Relaxed structures from a DFT study of an adlayer of OH on Si-terminated IrSi(011) (axes b < a < c)

They can include metastable forms and reference structures, such as a clean host or a free molecule. Learned potentials proposed many of the starting structures, and made any amorphous part.

A slab (HIr48OSi48), relaxed in rev-vdW-DF2 with the first 48 atoms held:
98
Lattice="13.176 0 0 -5.5698 11.9409 0 0 0 25" pbc="T T F"
Si 6.923 2.416 6
Si -0.296 2.818 6
Si 2.237 5.401 6
Si 8.194 5.803 6
Si -2.449 8.386 6
Si 3.507 8.788 6
Si 6.04 11.371 6
Si -1.179 11.774 6
Ir 0.398 0.6 6.788
Ir 4.62 2.107 6.788
Ir 8.888 3.585 6.788
Ir -0.066 5.092 6.788
Ir 4.201 6.571 6.788
Ir 8.423 8.078 6.788
Ir -0.485 9.556 6.788
Ir 3.737 11.063 6.788
Ir 6.696 0.194 7.05
Ir 10.963 1.672 7.05
Ir 2.009 3.179 7.05
Ir 6.277 4.657 7.05
Ir -2.677 6.164 7.05
Ir 1.59 7.643 7.05
Ir 5.812 9.15 7.05
Ir -3.096 10.628 7.05
Si 2.703 0.961 7.837
Si 8.66 1.364 7.837
Si 11.193 3.947 7.837
Si 3.973 4.349 7.837
Si 6.506 6.932 7.837
Si -0.713 7.334 7.837
Si 1.82 9.917 7.837
Si 7.777 10.319 7.837
Si 12.434 0.724 8.916
Si 5.215 1.126 8.916
Si 7.747 3.709 8.916
Si 0.528 4.111 8.916
Si 3.061 6.694 8.916
Si 9.018 7.096 8.916
Si -1.625 9.68 8.916
Si 4.331 10.082 8.916
Ir 10.131 0.415 9.704
Ir 1.222 1.894 9.704
Ir 5.444 3.401 9.704
Ir 9.712 4.879 9.704
Ir 0.758 6.386 9.704
Ir 5.025 7.864 9.704
Ir -3.929 9.371 9.704
Ir 0.339 10.849 9.704
Ir 7.525 1.502 9.913
Ir -1.379 2.971 9.905
Ir 2.835 4.491 9.907
Ir 7.114 5.962 9.91
Ir -1.856 7.471 9.904
Ir 2.43 8.947 9.891
Ir 6.639 10.459 9.911
Ir -2.258 11.931 9.909
Si 3.515 2.273 10.738
Si 9.504 2.652 10.749
Si -1.169 5.259 10.736
Si 4.817 5.638 10.734
Si 7.311 8.244 10.744
Si 0.133 8.619 10.718
Si 2.628 11.224 10.749
Si -4.555 11.607 10.741
Si 0.106 2.145 11.881
Si 6.15 2.497 11.885
Si 8.605 5.136 11.886
Si 1.417 5.504 11.92
Si 3.92 8.125 11.876
Si -3.237 8.465 11.877
Si -0.767 11.098 11.888
Si 5.258 11.461 11.886
Ir 1.611 7.837 12.519
Ir 6.847 0.281 12.601
Ir 10.979 1.858 12.595
Ir 2.164 3.276 12.573
Ir 6.294 4.841 12.579
Ir -2.506 6.255 12.557
Ir 5.968 9.248 12.6
Ir -3.075 10.806 12.576
Ir 4.203 1.351 12.801
Ir 8.38 2.897 12.812
Ir -0.485 4.336 12.774
Ir 3.682 5.873 12.787
Ir 8.004 7.322 12.804
Ir -1.001 8.823 12.759
Ir 3.32 10.309 12.812
Ir 7.498 11.844 12.806
Si 9.099 0.651 13.412
Si 1.871 1.063 13.406
Si 4.413 3.638 13.4
Si 10.367 4.06 13.422
Si 5.661 7.029 13.411
Si 8.223 9.606 13.412
Si 0.974 9.983 13.412
Si -0.275 6.625 13.627
O -0.067 6.658 15.274
H -0.343 5.857 15.752

A slab (HIr48OSi48), relaxed in rev-vdW-DF2 with the first 48 atoms held:
98
Lattice="13.176 0 0 -5.5698 11.9409 0 0 0 25" pbc="T T F"
Si 6.923 2.416 6
Si -0.296 2.818 6
Si 2.237 5.401 6
Si 8.194 5.803 6
Si -2.449 8.386 6
Si 3.507 8.788 6
Si 6.04 11.371 6
Si -1.179 11.774 6
Ir 0.398 0.6 6.788
Ir 4.62 2.107 6.788
Ir 8.888 3.585 6.788
Ir -0.066 5.092 6.788
Ir 4.201 6.571 6.788
Ir 8.423 8.078 6.788
Ir -0.485 9.556 6.788
Ir 3.737 11.063 6.788
Ir 6.696 0.194 7.05
Ir 10.963 1.672 7.05
Ir 2.009 3.179 7.05
Ir 6.277 4.657 7.05
Ir -2.677 6.164 7.05
Ir 1.59 7.643 7.05
Ir 5.812 9.15 7.05
Ir -3.096 10.628 7.05
Si 2.703 0.961 7.837
Si 8.66 1.364 7.837
Si 11.193 3.947 7.837
Si 3.973 4.349 7.837
Si 6.506 6.932 7.837
Si -0.713 7.334 7.837
Si 1.82 9.917 7.837
Si 7.777 10.319 7.837
Si 12.434 0.724 8.916
Si 5.215 1.126 8.916
Si 7.747 3.709 8.916
Si 0.528 4.111 8.916
Si 3.061 6.694 8.916
Si 9.018 7.096 8.916
Si -1.625 9.68 8.916
Si 4.331 10.082 8.916
Ir 10.131 0.415 9.704
Ir 1.222 1.894 9.704
Ir 5.444 3.401 9.704
Ir 9.712 4.879 9.704
Ir 0.758 6.386 9.704
Ir 5.025 7.864 9.704
Ir -3.929 9.371 9.704
Ir 0.339 10.849 9.704
Ir 7.522 1.508 9.907
Ir -1.376 2.978 9.911
Ir 2.832 4.488 9.905
Ir 7.116 5.962 9.895
Ir -1.849 7.475 9.912
Ir 2.428 8.946 9.91
Ir 6.642 10.459 9.913
Ir -2.263 11.924 9.904
Si 3.518 2.273 10.734
Si 9.503 2.654 10.739
Si -1.178 5.26 10.745
Si 4.823 5.632 10.724
Si 7.315 8.241 10.748
Si 0.132 8.623 10.745
Si 2.632 11.23 10.738
Si -4.557 11.609 10.752
Si 0.118 2.157 11.887
Si 6.106 2.527 11.921
Si 8.609 5.146 11.878
Si 1.452 5.488 11.877
Si 3.921 8.12 11.887
Si -3.228 8.483 11.886
Si -0.774 11.106 11.881
Si 5.27 11.462 11.885
Ir 6.3 4.856 12.537
Ir 6.854 0.298 12.568
Ir 10.984 1.865 12.584
Ir 2.186 3.277 12.557
Ir -2.519 6.27 12.603
Ir 1.615 7.83 12.583
Ir 5.968 9.246 12.6
Ir -3.078 10.821 12.597
Ir 4.202 1.356 12.768
Ir 8.371 2.895 12.795
Ir -0.481 4.344 12.806
Ir 3.686 5.846 12.763
Ir 8.01 7.332 12.813
Ir -0.989 8.867 12.81
Ir 3.323 10.314 12.803
Ir 7.5 11.861 12.819
Si 9.102 0.66 13.402
Si 1.882 1.084 13.425
Si 10.352 4.051 13.413
Si -0.264 6.628 13.414
Si 5.664 7.009 13.407
Si 8.219 9.614 13.413
Si 0.991 10.028 13.407
Si 4.41 3.638 13.629
O 4.547 3.549 15.281
H 5.102 4.235 15.689

A slab (H4Ir48O4Si48), relaxed in rev-vdW-DF2 with the first 48 atoms held:
104
Lattice="13.176 0 0 -5.5698 11.9409 0 0 0 25" pbc="T T F"
Si 6.923 2.416 6
Si -0.296 2.818 6
Si 2.237 5.401 6
Si 8.194 5.803 6
Si -2.449 8.386 6
Si 3.507 8.788 6
Si 6.04 11.371 6
Si -1.179 11.774 6
Ir 0.398 0.6 6.788
Ir 4.62 2.107 6.788
Ir 8.888 3.585 6.788
Ir -0.066 5.092 6.788
Ir 4.201 6.571 6.788
Ir 8.423 8.078 6.788
Ir -0.485 9.556 6.788
Ir 3.737 11.063 6.788
Ir 6.696 0.194 7.05
Ir 10.963 1.672 7.05
Ir 2.009 3.179 7.05
Ir 6.277 4.657 7.05
Ir -2.677 6.164 7.05
Ir 1.59 7.643 7.05
Ir 5.812 9.15 7.05
Ir -3.096 10.628 7.05
Si 2.703 0.961 7.837
Si 8.66 1.364 7.837
Si 11.193 3.947 7.837
Si 3.973 4.349 7.837
Si 6.506 6.932 7.837
Si -0.713 7.334 7.837
Si 1.82 9.917 7.837
Si 7.777 10.319 7.837
Si 12.434 0.724 8.916
Si 5.215 1.126 8.916
Si 7.747 3.709 8.916
Si 0.528 4.111 8.916
Si 3.061 6.694 8.916
Si 9.018 7.096 8.916
Si -1.625 9.68 8.916
Si 4.331 10.082 8.916
Ir 10.131 0.415 9.704
Ir 1.222 1.894 9.704
Ir 5.444 3.401 9.704
Ir 9.712 4.879 9.704
Ir 0.758 6.386 9.704
Ir 5.025 7.864 9.704
Ir -3.929 9.371 9.704
Ir 0.339 10.849 9.704
Ir 7.512 1.505 9.879
Ir -1.375 2.975 9.898
Ir 2.822 4.478 9.896
Ir 7.119 5.952 9.879
Ir -1.853 7.471 9.908
Ir 2.427 8.927 9.892
Ir 6.636 10.463 9.894
Ir -2.258 11.927 9.907
Si 3.513 2.27 10.733
Si 9.505 2.64 10.717
Si -1.183 5.254 10.745
Si 4.821 5.631 10.692
Si 7.31 8.238 10.719
Si 0.128 8.626 10.735
Si 2.628 11.226 10.687
Si -4.558 11.604 10.736
Si 0.099 2.135 11.887
Si 6.095 2.502 11.911
Si 8.599 5.105 11.879
Si 1.43 5.458 11.879
Si 3.934 8.053 11.924
Si -3.236 8.449 11.895
Si -0.756 11.067 11.928
Si 5.214 11.456 11.93
Ir 6.868 0.274 12.467
Ir 10.961 1.839 12.538
Ir 6.279 4.841 12.471
Ir 1.593 7.808 12.529
Ir 5.954 9.22 12.515
Ir 2.17 3.246 12.555
Ir -2.537 6.236 12.596
Ir -3.092 10.789 12.574
Ir 8.351 2.838 12.747
Ir 3.675 5.812 12.703
Ir 3.284 10.257 12.689
Ir 4.202 1.335 12.768
Ir -0.496 4.324 12.805
Ir 7.969 7.284 12.76
Ir -0.991 8.849 12.784
Ir 7.478 11.827 12.79
Si 1.862 1.046 13.402
Si 10.326 3.994 13.405
Si -0.274 6.615 13.407
Si 8.179 9.567 13.387
Si 9.045 0.603 13.608
Si 4.412 3.637 13.608
Si 5.659 6.966 13.609
Si 1.012 10.015 13.596
O 9.139 0.571 15.261
O 4.619 3.761 15.258
O 5.587 7.052 15.261
O 1.054 10.235 15.251
H 5.22 6.25 15.68
H 3.029 11.811 15.672
H 4.393 2.976 15.787
H 0.54 9.602 15.781

A slab (H4Ir48O4Si48), relaxed in rev-vdW-DF2 with the first 48 atoms held:
104
Lattice="13.176 0 0 -5.5698 11.9409 0 0 0 25" pbc="T T F"
Si 6.923 2.416 6
Si -0.296 2.818 6
Si 2.237 5.401 6
Si 8.194 5.803 6
Si -2.449 8.386 6
Si 3.507 8.788 6
Si 6.04 11.371 6
Si -1.179 11.774 6
Ir 0.398 0.6 6.788
Ir 4.62 2.107 6.788
Ir 8.888 3.585 6.788
Ir -0.066 5.092 6.788
Ir 4.201 6.571 6.788
Ir 8.423 8.078 6.788
Ir -0.485 9.556 6.788
Ir 3.737 11.063 6.788
Ir 6.696 0.194 7.05
Ir 10.963 1.672 7.05
Ir 2.009 3.179 7.05
Ir 6.277 4.657 7.05
Ir -2.677 6.164 7.05
Ir 1.59 7.643 7.05
Ir 5.812 9.15 7.05
Ir -3.096 10.628 7.05
Si 2.703 0.961 7.837
Si 8.66 1.364 7.837
Si 11.193 3.947 7.837
Si 3.973 4.349 7.837
Si 6.506 6.932 7.837
Si -0.713 7.334 7.837
Si 1.82 9.917 7.837
Si 7.777 10.319 7.837
Si 12.434 0.724 8.916
Si 5.215 1.126 8.916
Si 7.747 3.709 8.916
Si 0.528 4.111 8.916
Si 3.061 6.694 8.916
Si 9.018 7.096 8.916
Si -1.625 9.68 8.916
Si 4.331 10.082 8.916
Ir 10.131 0.415 9.704
Ir 1.222 1.894 9.704
Ir 5.444 3.401 9.704
Ir 9.712 4.879 9.704
Ir 0.758 6.386 9.704
Ir 5.025 7.864 9.704
Ir -3.929 9.371 9.704
Ir 0.339 10.849 9.704
Ir 7.513 1.502 9.902
Ir -1.37 2.974 9.888
Ir 2.825 4.478 9.902
Ir 7.115 5.944 9.874
Ir -1.852 7.477 9.908
Ir 2.43 8.941 9.9
Ir 6.63 10.459 9.887
Ir -2.259 11.927 9.895
Si 3.509 2.269 10.747
Si 9.507 2.645 10.702
Si -1.179 5.254 10.736
Si 4.816 5.633 10.705
Si 7.311 8.239 10.706
Si 0.127 8.624 10.729
Si 2.631 11.229 10.721
Si -4.555 11.598 10.724
Si 0.115 2.131 11.888
Si 6.089 2.499 11.919
Si 8.59 5.1 11.874
Si 1.445 5.454 11.881
Si 3.94 8.072 11.932
Si -3.279 8.477 11.936
Si -0.788 11.099 11.886
Si 5.216 11.449 11.913
Ir 6.856 0.27 12.541
Ir 10.976 1.847 12.497
Ir 6.275 4.84 12.476
Ir 1.601 7.804 12.547
Ir 5.979 9.219 12.496
Ir -3.097 10.804 12.541
Ir 2.166 3.247 12.58
Ir -2.545 6.238 12.569
Ir 8.356 2.832 12.734
Ir 3.686 5.83 12.729
Ir 7.972 7.287 12.718
Ir 3.312 10.28 12.746
Ir 4.195 1.351 12.791
Ir -0.499 4.324 12.799
Ir -1.009 8.846 12.787
Ir 7.471 11.8 12.755
Si 1.846 1.02 13.418
Si 10.329 3.995 13.395
Si -0.285 6.608 13.382
Si 0.983 10.008 13.394
Si 9.089 0.631 13.609
Si 4.415 3.647 13.62
Si 5.684 6.985 13.601
Si 8.164 9.572 13.618
O 9.3 0.671 15.255
O 4.623 3.769 15.271
O 5.694 7.102 15.263
O 8.276 9.555 15.271
H 5.332 6.316 15.716
H 7.752 8.851 15.698
H 3.564 11.778 15.727
H 4.348 3 15.8

A slab (H4Ir48O4Si48), relaxed in rev-vdW-DF2 with the first 48 atoms held:
104
Lattice="13.176 0 0 -5.5698 11.9409 0 0 0 25" pbc="T T F"
Si 6.923 2.416 6
Si -0.296 2.818 6
Si 2.237 5.401 6
Si 8.194 5.803 6
Si -2.449 8.386 6
Si 3.507 8.788 6
Si 6.04 11.371 6
Si -1.179 11.774 6
Ir 0.398 0.6 6.788
Ir 4.62 2.107 6.788
Ir 8.888 3.585 6.788
Ir -0.066 5.092 6.788
Ir 4.201 6.571 6.788
Ir 8.423 8.078 6.788
Ir -0.485 9.556 6.788
Ir 3.737 11.063 6.788
Ir 6.696 0.194 7.05
Ir 10.963 1.672 7.05
Ir 2.009 3.179 7.05
Ir 6.277 4.657 7.05
Ir -2.677 6.164 7.05
Ir 1.59 7.643 7.05
Ir 5.812 9.15 7.05
Ir -3.096 10.628 7.05
Si 2.703 0.961 7.837
Si 8.66 1.364 7.837
Si 11.193 3.947 7.837
Si 3.973 4.349 7.837
Si 6.506 6.932 7.837
Si -0.713 7.334 7.837
Si 1.82 9.917 7.837
Si 7.777 10.319 7.837
Si 12.434 0.724 8.916
Si 5.215 1.126 8.916
Si 7.747 3.709 8.916
Si 0.528 4.111 8.916
Si 3.061 6.694 8.916
Si 9.018 7.096 8.916
Si -1.625 9.68 8.916
Si 4.331 10.082 8.916
Ir 10.131 0.415 9.704
Ir 1.222 1.894 9.704
Ir 5.444 3.401 9.704
Ir 9.712 4.879 9.704
Ir 0.758 6.386 9.704
Ir 5.025 7.864 9.704
Ir -3.929 9.371 9.704
Ir 0.339 10.849 9.704
Ir 7.518 1.508 9.887
Ir -1.375 2.975 9.911
Ir 2.826 4.478 9.901
Ir 7.113 5.944 9.876
Ir -1.857 7.474 9.9
Ir 2.431 8.937 9.899
Ir 6.632 10.458 9.887
Ir -2.257 11.926 9.892
Si 3.513 2.267 10.737
Si 9.503 2.643 10.732
Si -1.176 5.257 10.735
Si 4.818 5.631 10.707
Si 7.312 8.237 10.705
Si 0.129 8.627 10.718
Si 2.624 11.226 10.703
Si -4.554 11.598 10.727
Si 0.102 2.13 11.897
Si 6.096 2.511 11.92
Si 8.59 5.105 11.869
Si 1.447 5.458 11.882
Si 3.937 8.067 11.927
Si -3.287 8.476 11.933
Si -0.76 11.067 11.923
Si 5.246 11.432 11.879
Ir 6.851 0.282 12.5
Ir 6.274 4.846 12.492
Ir 1.593 7.814 12.518
Ir 5.976 9.215 12.491
Ir -3.094 10.8 12.535
Ir 10.967 1.827 12.58
Ir 2.169 3.243 12.562
Ir -2.539 6.244 12.562
Ir 3.686 5.831 12.729
Ir 7.969 7.286 12.72
Ir -1.014 8.836 12.747
Ir 3.281 10.262 12.734
Ir 4.2 1.339 12.774
Ir 8.361 2.869 12.784
Ir -0.493 4.327 12.799
Ir 7.478 11.8 12.767
Si 9.066 0.602 13.391
Si 1.859 1.021 13.405
Si 10.341 4.027 13.393
Si -0.275 6.622 13.393
Si 4.408 3.635 13.617
Si 5.679 6.989 13.608
Si 8.166 9.569 13.619
Si 0.977 9.994 13.603
O 4.608 3.742 15.269
O 5.696 7.118 15.267
O 8.29 9.547 15.271
O 0.923 10.191 15.25
H 5.311 6.35 15.73
H 7.742 8.862 15.7
H 0.29 9.625 15.723
H 4.355 2.957 15.785

A slab (H4Ir48O4Si48), relaxed in rev-vdW-DF2 with the first 48 atoms held:
104
Lattice="13.176 0 0 -5.5698 11.9409 0 0 0 25" pbc="T T F"
Si 6.923 2.416 6
Si -0.296 2.818 6
Si 2.237 5.401 6
Si 8.194 5.803 6
Si -2.449 8.386 6
Si 3.507 8.788 6
Si 6.04 11.371 6
Si -1.179 11.774 6
Ir 0.398 0.6 6.788
Ir 4.62 2.107 6.788
Ir 8.888 3.585 6.788
Ir -0.066 5.092 6.788
Ir 4.201 6.571 6.788
Ir 8.423 8.078 6.788
Ir -0.485 9.556 6.788
Ir 3.737 11.063 6.788
Ir 6.696 0.194 7.05
Ir 10.963 1.672 7.05
Ir 2.009 3.179 7.05
Ir 6.277 4.657 7.05
Ir -2.677 6.164 7.05
Ir 1.59 7.643 7.05
Ir 5.812 9.15 7.05
Ir -3.096 10.628 7.05
Si 2.703 0.961 7.837
Si 8.66 1.364 7.837
Si 11.193 3.947 7.837
Si 3.973 4.349 7.837
Si 6.506 6.932 7.837
Si -0.713 7.334 7.837
Si 1.82 9.917 7.837
Si 7.777 10.319 7.837
Si 12.434 0.724 8.916
Si 5.215 1.126 8.916
Si 7.747 3.709 8.916
Si 0.528 4.111 8.916
Si 3.061 6.694 8.916
Si 9.018 7.096 8.916
Si -1.625 9.68 8.916
Si 4.331 10.082 8.916
Ir 10.131 0.415 9.704
Ir 1.222 1.894 9.704
Ir 5.444 3.401 9.704
Ir 9.712 4.879 9.704
Ir 0.758 6.386 9.704
Ir 5.025 7.864 9.704
Ir -3.929 9.371 9.704
Ir 0.339 10.849 9.704
Ir 7.514 1.504 9.887
Ir -1.377 2.971 9.895
Ir 2.827 4.489 9.903
Ir 7.119 5.959 9.891
Ir -1.861 7.463 9.902
Ir 2.427 8.929 9.874
Ir 6.637 10.462 9.907
Ir -2.258 11.922 9.898
Si 3.514 2.272 10.718
Si 9.503 2.643 10.726
Si -1.178 5.254 10.746
Si 4.823 5.627 10.706
Si 7.312 8.24 10.732
Si 0.129 8.618 10.706
Si 2.625 11.225 10.703
Si -4.561 11.609 10.731
Si 0.094 2.143 11.886
Si 6.097 2.495 11.913
Si 8.601 5.115 11.89
Si 1.401 5.484 11.918
Si 3.9 8.086 11.872
Si -3.242 8.44 11.88
Si -0.747 11.056 11.931
Si 5.209 11.464 11.936
Ir 6.863 0.264 12.49
Ir 10.96 1.848 12.543
Ir 2.17 3.254 12.539
Ir 6.287 4.828 12.516
Ir 1.586 7.826 12.477
Ir -3.087 10.789 12.546
Ir -2.521 6.231 12.578
Ir 5.944 9.225 12.563
Ir 4.191 1.322 12.737
Ir 3.666 5.82 12.732
Ir -1.002 8.815 12.731
Ir 3.284 10.273 12.715
Ir 8.352 2.845 12.759
Ir -0.492 4.335 12.789
Ir 7.989 7.309 12.796
Ir 7.479 11.832 12.79
Si 1.866 1.053 13.396
Si 10.336 4.006 13.418
Si 5.641 6.984 13.388
Si 8.203 9.593 13.381
Si 9.045 0.615 13.619
Si 4.396 3.608 13.611
Si -0.273 6.63 13.62
Si 0.998 9.97 13.603
O 9.15 0.596 15.273
O 4.524 3.525 15.263
O -0.064 6.745 15.272
O 1.011 10.094 15.262
H 5.131 4.167 15.668
H 0.627 9.324 15.723
H 3.034 11.849 15.698
H -0.327 5.968 15.794

A slab (H8Ir48O8Si48), relaxed in rev-vdW-DF2 with the first 48 atoms held:
112
Lattice="13.176 0 0 -5.5698 11.9409 0 0 0 25" pbc="T T F"
Si 6.923 2.416 6
Si -0.296 2.818 6
Si 2.237 5.401 6
Si 8.194 5.803 6
Si -2.449 8.386 6
Si 3.507 8.788 6
Si 6.04 11.371 6
Si -1.179 11.774 6
Ir 0.398 0.6 6.788
Ir 4.62 2.107 6.788
Ir 8.888 3.585 6.788
Ir -0.066 5.092 6.788
Ir 4.201 6.571 6.788
Ir 8.423 8.078 6.788
Ir -0.485 9.556 6.788
Ir 3.737 11.063 6.788
Ir 6.696 0.194 7.05
Ir 10.963 1.672 7.05
Ir 2.009 3.179 7.05
Ir 6.277 4.657 7.05
Ir -2.677 6.164 7.05
Ir 1.59 7.643 7.05
Ir 5.812 9.15 7.05
Ir -3.096 10.628 7.05
Si 2.703 0.961 7.837
Si 8.66 1.364 7.837
Si 11.193 3.947 7.837
Si 3.973 4.349 7.837
Si 6.506 6.932 7.837
Si -0.713 7.334 7.837
Si 1.82 9.917 7.837
Si 7.777 10.319 7.837
Si 12.434 0.724 8.916
Si 5.215 1.126 8.916
Si 7.747 3.709 8.916
Si 0.528 4.111 8.916
Si 3.061 6.694 8.916
Si 9.018 7.096 8.916
Si -1.625 9.68 8.916
Si 4.331 10.082 8.916
Ir 10.131 0.415 9.704
Ir 1.222 1.894 9.704
Ir 5.444 3.401 9.704
Ir 9.712 4.879 9.704
Ir 0.758 6.386 9.704
Ir 5.025 7.864 9.704
Ir -3.929 9.371 9.704
Ir 0.339 10.849 9.704
Ir 7.506 1.501 9.882
Ir -1.371 2.959 9.881
Ir 2.82 4.486 9.881
Ir 7.118 5.944 9.882
Ir -1.867 7.471 9.882
Ir 2.432 8.93 9.881
Ir 6.623 10.456 9.882
Ir -2.255 11.915 9.882
Si 3.505 2.269 10.7
Si 9.506 2.643 10.7
Si -1.182 5.254 10.7
Si 4.82 5.628 10.699
Si 7.308 8.239 10.7
Si 0.133 8.613 10.7
Si 2.622 11.224 10.7
Si -4.553 11.598 10.699
Si 0.119 2.081 11.928
Si 6.08 2.481 11.929
Si 8.609 5.066 11.928
Si 1.393 5.466 11.928
Si 3.922 8.052 11.928
Si -3.292 8.451 11.928
Si -0.764 11.037 11.928
Si 5.197 11.436 11.928
Ir 6.844 0.249 12.481
Ir 10.95 1.83 12.481
Ir 2.158 3.234 12.481
Ir 6.263 4.815 12.481
Ir -2.529 6.219 12.481
Ir 1.577 7.8 12.481
Ir 5.961 9.204 12.481
Ir -3.11 10.786 12.481
Ir 4.158 1.301 12.709
Ir 8.352 2.825 12.709
Ir -0.529 4.286 12.709
Ir 3.666 5.81 12.709
Ir 7.961 7.272 12.71
Ir -1.02 8.796 12.709
Ir 3.274 10.257 12.709
Ir 7.469 11.781 12.709
Si 9.047 0.611 13.592
Si 1.857 0.994 13.592
Si 4.359 3.596 13.592
Si 10.347 3.979 13.592
Si -0.326 6.581 13.593
Si 5.66 6.964 13.592
Si 8.164 9.566 13.592
Si 0.974 9.949 13.592
O 9.172 0.676 15.249
O 1.861 1.135 15.25
O 4.486 3.662 15.25
O 10.353 4.121 15.25
O 5.665 7.106 15.25
O 8.289 9.634 15.25
O -0.199 6.646 15.25
O 0.98 10.091 15.25
H 1.454 0.383 15.719
H 3.98 2.974 15.721
H 9.945 3.37 15.72
H -0.706 5.957 15.721
H 5.255 6.355 15.72
H 7.782 8.947 15.721
H 0.571 9.341 15.72
H 3.094 11.929 15.719

A slab (H8Ir48O8Si48), relaxed in rev-vdW-DF2 with the first 48 atoms held:
112
Lattice="13.176 0 0 -5.5698 11.9409 0 0 0 25" pbc="T T F"
Si 6.923 2.416 6
Si -0.296 2.818 6
Si 2.237 5.401 6
Si 8.194 5.803 6
Si -2.449 8.386 6
Si 3.507 8.788 6
Si 6.04 11.371 6
Si -1.179 11.774 6
Ir 0.398 0.6 6.788
Ir 4.62 2.107 6.788
Ir 8.888 3.585 6.788
Ir -0.066 5.092 6.788
Ir 4.201 6.571 6.788
Ir 8.423 8.078 6.788
Ir -0.485 9.556 6.788
Ir 3.737 11.063 6.788
Ir 6.696 0.194 7.05
Ir 10.963 1.672 7.05
Ir 2.009 3.179 7.05
Ir 6.277 4.657 7.05
Ir -2.677 6.164 7.05
Ir 1.59 7.643 7.05
Ir 5.812 9.15 7.05
Ir -3.096 10.628 7.05
Si 2.703 0.961 7.837
Si 8.66 1.364 7.837
Si 11.193 3.947 7.837
Si 3.973 4.349 7.837
Si 6.506 6.932 7.837
Si -0.713 7.334 7.837
Si 1.82 9.917 7.837
Si 7.777 10.319 7.837
Si 12.434 0.724 8.916
Si 5.215 1.126 8.916
Si 7.747 3.709 8.916
Si 0.528 4.111 8.916
Si 3.061 6.694 8.916
Si 9.018 7.096 8.916
Si -1.625 9.68 8.916
Si 4.331 10.082 8.916
Ir 10.131 0.415 9.704
Ir 1.222 1.894 9.704
Ir 5.444 3.401 9.704
Ir 9.712 4.879 9.704
Ir 0.758 6.386 9.704
Ir 5.025 7.864 9.704
Ir -3.929 9.371 9.704
Ir 0.339 10.849 9.704
Ir 7.505 1.499 9.876
Ir -1.371 2.96 9.881
Ir 2.82 4.487 9.883
Ir 7.12 5.946 9.881
Ir -1.866 7.471 9.888
Ir 2.432 8.93 9.879
Ir 6.623 10.456 9.883
Ir -2.254 11.915 9.882
Si 3.502 2.27 10.698
Si 9.507 2.643 10.693
Si -1.187 5.255 10.712
Si 4.822 5.627 10.697
Si 7.309 8.238 10.701
Si 0.134 8.612 10.698
Si 2.625 11.222 10.697
Si -4.552 11.597 10.697
Si 0.118 2.084 11.928
Si 6.076 2.486 11.926
Si 8.621 5.071 11.932
Si 1.39 5.465 11.93
Si 3.926 8.052 11.929
Si -3.289 8.448 11.933
Si -0.763 11.036 11.926
Si 5.195 11.439 11.93
Ir 6.845 0.257 12.465
Ir 10.948 1.831 12.476
Ir 2.157 3.236 12.483
Ir 6.271 4.82 12.477
Ir -2.519 6.222 12.514
Ir 1.586 7.799 12.477
Ir 5.957 9.208 12.48
Ir -3.105 10.785 12.48
Ir 4.156 1.304 12.707
Ir 8.348 2.826 12.694
Ir -0.531 4.284 12.717
Ir 3.669 5.807 12.707
Ir 7.959 7.276 12.715
Ir -1.015 8.795 12.713
Ir 3.271 10.258 12.715
Ir 7.471 11.779 12.705
Si 9.044 0.618 13.587
Si 1.852 0.987 13.591
Si 4.359 3.591 13.591
Si 10.342 3.972 13.608
Si -0.312 6.577 13.604
Si 5.654 6.958 13.592
Si 8.16 9.562 13.594
Si 0.974 9.948 13.583
O 9.155 0.706 15.245
O 0.952 10.156 15.239
O 1.778 1.022 15.252
O 4.446 3.546 15.251
O 10.27 4.048 15.257
O -0.125 6.547 15.253
O 5.575 7.007 15.252
O 8.228 9.524 15.254
H 0.681 6.987 15.577
H 8.627 0.039 15.723
H 2.295 1.731 15.676
H 9.893 3.254 15.682
H 4.844 4.336 15.663
H 6.154 7.671 15.672
H 0.162 9.821 15.698
H -4.598 10.335 15.67
